Relaxed structures: KSn2AsBr2

One point defect at a time was put into KSn2AsBr2: Br vacancy; As-on-Br antisite. The perfect cell has 24 atoms. Its lattice was held, and the atoms relaxed.

A neutral Br vacancy in KSn2AsBr2 (P-6m2), 24-atom cell, spin-polarized, relaxed in PBEsol (GPAW):
{"group": "P3m1", "cell": {"a": 8.334, "c": 11.955}, "sites": [["As", "1c", "2/3", "1/3", 0.0064], ["As", "3d", 0.1688, 0.3375, 0.0026], ["Br", "1a", 0, 0, 0.3548], ["Br", "3d", 0.0015, 0.5008, 0.3209], ["Br", "3d", 0.0052, 0.5026, 0.6745], ["K", "1b", "1/3", "2/3", 0.4977], ["K", "3d", 0.3463, 0.1732, 0.5007], ["Sn", "1b", "1/3", "2/3", 0.1491], ["Sn", "1b", "1/3", "2/3", 0.8586], ["Sn", "3d", 0.2726, 0.1363, 0.8556], ["Sn", "3d", 0.3406, 0.1703, 0.1314]]}

A neutral As-on-Br antisite in KSn2AsBr2 (P-6m2), 24-atom cell, relaxed in PBEsol (GPAW):
{"group": "P3m1", "cell": {"a": 8.334, "c": 11.955}, "sites": [["As", "1a", 0, 0, 0.7099], ["As", "1c", "2/3", "1/3", 0.0169], ["As", "3d", 0.1681, 0.3363, 0.0041], ["Br", "1a", 0, 0, 0.333], ["Br", "3d", 0.5004, 0.0007, 0.6751], ["Br", "3d", 0.5005, 0.001, 0.3222], ["K", "1b", "1/3", "2/3", 0.4985], ["K", "3d", 0.3315, 0.1658, 0.4988], ["Sn", "1b", "1/3", "2/3", 0.1499], ["Sn", "1b", "1/3", "2/3", 0.8738], ["Sn", "3d", 0.3067, 0.1533, 0.8425], ["Sn", "3d", 0.3381, 0.1691, 0.13]]}
